Relaxed crystal structures

Nb9C6Sb2 (P-31m), relaxed in r2SCAN:
{"group": "P-31m", "cell": {"a": 5.481, "c": 9.667}, "sites": [["Sb", "2c", "1/3", "2/3", 0], ["Nb", "6k", 0.3364, 0, 0.2433], ["C", "6k", 0.664, 0, 0.3619], ["Nb", "1b", 0, 0, 0.5], ["Nb", "2d", "1/3", "2/3", 0.5]]}

Nb9C6Sb2 (Cm), relaxed in r2SCAN:
{"group": "Cm", "cell": {"a": 5.454, "b": 9.448, "c": 9.781, "beta": 100.7}, "sites": [["Sb", "4b", 0, 0.3335, 0], ["Nb", "2a", 0.7379, 0, 0.2357], ["Nb", "4b", 0.748, 0.3301, 0.2361], ["C", "2a", 0.4569, 0, 0.3608], ["C", "4b", 0.4507, 0.3311, 0.3607], ["Nb", "2a", 0.1623, 0, 0.4931], ["Nb", "4b", 0.1664, 0.3338, 0.5009], ["C", "2a", 0.8788, 0, 0.6361], ["C", "4b", 0.8775, 0.3336, 0.6361], ["Nb", "2a", 0.5862, 0, 0.7614], ["Nb", "4b", 0.5868, 0.3355, 0.7617]]}

NaNb8C6As4 (P2/m), relaxed in r2SCAN:
{"group": "P2/m", "cell": {"a": 5.54, "b": 3.219, "c": 16.362, "beta": 96.89}, "sites": [["Na", "1a", 0, 0, 0], ["As", "2m", 0.7119, 0, 0.148], ["As", "2n", 0.2076, 0.5, 0.1488], ["Nb", "2m", 0.4187, 0, 0.2685], ["Nb", "2n", 0.9184, 0.5, 0.2702], ["C", "2m", 0.111, 0, 0.3402], ["C", "2n", 0.6098, 0.5, 0.3402], ["Nb", "2m", 0.8049, 0, 0.4206], ["Nb", "2n", 0.3053, 0.5, 0.42], ["C", "1g", 0.5, 0, 0.5], ["C", "1f", 0, 0.5, 0.5]]}

NaNb8C6As4 (Pm), relaxed in r2SCAN:
{"group": "Pm", "cell": {"a": 5.54, "b": 3.219, "c": 16.355, "beta": 96.37}, "sites": [["Na", "1a", -0.0094, 0, -0.0014], ["As", "1a", 0.3802, 0, 0.1482], ["As", "1b", 0.8875, 0.5, 0.1488], ["Nb", "1a", 0.7567, 0, 0.2685], ["Nb", "1b", 0.2583, 0.5, 0.2705], ["C", "1a", 0.113, 0, 0.3403], ["C", "1b", 0.615, 0.5, 0.3402], ["Nb", "1a", 0.4743, 0, 0.4205], ["Nb", "1b", 0.9736, 0.5, 0.4201], ["C", "1a", 0.8336, 0, 0.5], ["C", "1b", 0.3331, 0.5, 0.5], ["Nb", "1a", 0.1934, 0, 0.5797], ["Nb", "1b", 0.6923, 0.5, 0.5796], ["C", "1a", 0.5526, 0, 0.6598], ["C", "1b", 0.0529, 0.5, 0.6596], ["Nb", "1a", 0.9092, 0, 0.7301], ["Nb", "1b", 0.4092, 0.5, 0.7309], ["As", "1a", 0.2851, 0, 0.852], ["As", "1b", 0.782, 0.5, 0.8506]]}

MgNb8C6As4 (P2/m), relaxed in r2SCAN:
{"group": "P2/m", "cell": {"a": 5.572, "b": 3.249, "c": 15.369, "beta": 96.82}, "sites": [["Mg", "1a", 0, 0, 0], ["As", "2m", 0.7174, 0, 0.1308], ["As", "2n", 0.2066, 0.5, 0.1308], ["Nb", "2m", 0.4208, 0, 0.2532], ["Nb", "2n", 0.9194, 0.5, 0.2577], ["C", "2m", 0.1132, 0, 0.3309], ["C", "2n", 0.61, 0.5, 0.3309], ["Nb", "2m", 0.804, 0, 0.4158], ["Nb", "2n", 0.3053, 0.5, 0.4148], ["C", "1g", 0.5, 0, 0.5], ["C", "1f", 0, 0.5, 0.5]]}

Nb8SnC6As4 (P2/m), relaxed in r2SCAN:
{"group": "P2/m", "cell": {"a": 5.577, "b": 3.204, "c": 16.345, "beta": 93.5}, "sites": [["Sn", "1a", 0, 0, 0], ["As", "2m", 0.7613, 0, 0.1521], ["As", "2n", 0.2751, 0.5, 0.1486], ["Nb", "2m", 0.4579, 0, 0.2713], ["Nb", "2n", 0.9607, 0.5, 0.2694], ["C", "2m", 0.1378, 0, 0.341], ["C", "2n", 0.638, 0.5, 0.3411], ["Nb", "2m", 0.8201, 0, 0.4195], ["Nb", "2n", 0.3172, 0.5, 0.4213], ["C", "1g", 0.5, 0, 0.5], ["C", "1f", 0, 0.5, 0.5]]}

YbNb8C6As4 (P2/m), relaxed in r2SCAN:
{"group": "P2/m", "cell": {"a": 5.591, "b": 3.276, "c": 15.549, "beta": 97.15}, "sites": [["Yb", "1a", 0, 0, 0], ["As", "2m", 0.7006, 0, 0.1362], ["As", "2n", 0.2182, 0.5, 0.138], ["Nb", "2m", 0.4166, 0, 0.2582], ["Nb", "2n", 0.9165, 0.5, 0.2596], ["C", "2m", 0.1078, 0, 0.3331], ["C", "2n", 0.6104, 0.5, 0.3337], ["Nb", "2m", 0.8032, 0, 0.4166], ["Nb", "2n", 0.3032, 0.5, 0.4163], ["C", "1g", 0.5, 0, 0.5], ["C", "1f", 0, 0.5, 0.5]]}

MgHfNb7C6As4 (Pm), relaxed in r2SCAN:
{"group": "Pm", "cell": {"a": 5.595, "b": 3.259, "c": 15.408, "beta": 96.81}, "sites": [["Mg", "1a", 0.0002, 0, -0.0002], ["As", "1a", 0.7169, 0, 0.13], ["As", "1a", 0.2826, 0, 0.8696], ["As", "1b", 0.2064, 0.5, 0.1303], ["As", "1b", 0.7934, 0.5, 0.8697], ["Nb", "1a", 0.4213, 0, 0.2515], ["Nb", "1a", 0.579, 0, 0.7473], ["Nb", "1b", 0.9188, 0.5, 0.2555], ["Nb", "1b", 0.0806, 0.5, 0.7433], ["C", "1a", 0.1097, 0, 0.3295], ["C", "1a", 0.8877, 0, 0.6709], ["C", "1b", 0.6129, 0.5, 0.3299], ["C", "1b", 0.39, 0.5, 0.6711], ["Nb", "1a", 0.804, 0, 0.4159], ["Nb", "1a", 0.1945, 0, 0.5861], ["Hf", "1b", 0.3082, 0.5, 0.418], ["Nb", "1b", 0.6961, 0.5, 0.5862], ["C", "1a", 0.5043, 0, 0.5027], ["C", "1b", 0.9974, 0.5, 0.5023]]}

MgNb8C6As4 (P2/m), relaxed in r2SCAN:
{"group": "P2/m", "cell": {"a": 5.585, "b": 3.249, "c": 15.162, "beta": 90.34}, "sites": [["Mg", "1a", 0, 0, 0], ["As", "2m", 0.3321, 0, 0.1283], ["As", "2n", 0.8274, 0.5, 0.13], ["Nb", "2m", -0.0038, 0, 0.2551], ["Nb", "2n", 0.4947, 0.5, 0.2528], ["C", "2m", 0.6633, 0, 0.3297], ["C", "2n", 0.1643, 0.5, 0.3302], ["Nb", "2m", 0.3325, 0, 0.4145], ["Nb", "2n", 0.8297, 0.5, 0.4153], ["C", "1c", 0, 0, 0.5], ["C", "1h", 0.5, 0.5, 0.5]]}

NaNb4C3As2 (R-3m), relaxed in r2SCAN:
{"group": "R-3m", "cell": {"a": 3.253, "c": 47.344}, "sites": [["Na", "3a", 0, 0, 0], ["As", "6c", 0, 0, 0.2847], ["Nb", "6c", 0, 0, 0.4215], ["C", "6c", 0, 0, 0.1124], ["Nb", "6c", 0, 0, 0.1938], ["C", "3b", 0, 0, 0.5]]}

TiNb8C6As4 (P2/m), relaxed in r2SCAN:
{"group": "P2/m", "cell": {"a": 5.608, "b": 3.236, "c": 14.642, "beta": 90.26}, "sites": [["Ti", "1a", 0, 0, 0], ["As", "2m", 0.3378, 0, 0.1169], ["As", "2n", 0.816, 0.5, 0.1119], ["Nb", "2m", -0.0003, 0, 0.2448], ["Nb", "2n", 0.4926, 0.5, 0.2453], ["C", "2m", 0.6656, 0, 0.324], ["C", "2n", 0.1607, 0.5, 0.3246], ["Nb", "2m", 0.3301, 0, 0.4097], ["Nb", "2n", 0.83, 0.5, 0.4109], ["C", "1c", 0, 0, 0.5], ["C", "1h", 0.5, 0.5, 0.5]]}

MgNb8Ge4C6 (P2/m), relaxed in r2SCAN:
{"group": "P2/m", "cell": {"a": 5.447, "b": 3.155, "c": 16.207, "beta": 90.64}, "sites": [["Mg", "1a", 0, 0, 0], ["Ge", "2m", 0.3328, 0, 0.1301], ["Ge", "2n", 0.8146, 0.5, 0.1311], ["Nb", "2m", -0.0075, 0, 0.2658], ["Nb", "2n", 0.4924, 0.5, 0.2654], ["C", "2m", 0.6622, 0, 0.3381], ["C", "2n", 0.161, 0.5, 0.3381], ["Nb", "2m", 0.3314, 0, 0.4172], ["Nb", "2n", 0.8303, 0.5, 0.418], ["C", "1c", 0, 0, 0.5], ["C", "1h", 0.5, 0.5, 0.5]]}

MgTiNb7Ge4C6 (Pm), relaxed in r2SCAN:
{"group": "Pm", "cell": {"a": 5.408, "b": 3.135, "c": 16.228, "beta": 90.69}, "sites": [["Mg", "1a", 0.0008, 0, 0.0002], ["Ge", "1a", 0.3318, 0, 0.1304], ["Ge", "1a", 0.6689, 0, 0.8691], ["Ge", "1b", 0.8133, 0.5, 0.131], ["Ge", "1b", 0.185, 0.5, 0.868], ["Nb", "1a", 0.9908, 0, 0.2655], ["Nb", "1a", 0.0087, 0, 0.7334], ["Nb", "1b", 0.4922, 0.5, 0.2642], ["Nb", "1b", 0.5087, 0.5, 0.7336], ["C", "1a", 0.6655, 0, 0.3404], ["C", "1a", 0.3386, 0, 0.6599], ["C", "1b", 0.1563, 0.5, 0.3392], ["C", "1b", 0.8397, 0.5, 0.66], ["Nb", "1a", 0.3314, 0, 0.4171], ["Nb", "1a", 0.6704, 0, 0.58], ["Ti", "1b", 0.8305, 0.5, 0.4183], ["Nb", "1b", 0.1689, 0.5, 0.5797], ["C", "1a", 0.998, 0, 0.498], ["C", "1b", 0.5028, 0.5, 0.4983]]}

NbGe2 (P6222), relaxed in r2SCAN-L:
{"group": "P6_222", "cell": {"a": 4.992, "c": 6.79}, "sites": [["Nb", "3d", 0.5, 0, 0.5], ["Ge", "6j", 0.1633, 0.3266, 0.5]]}
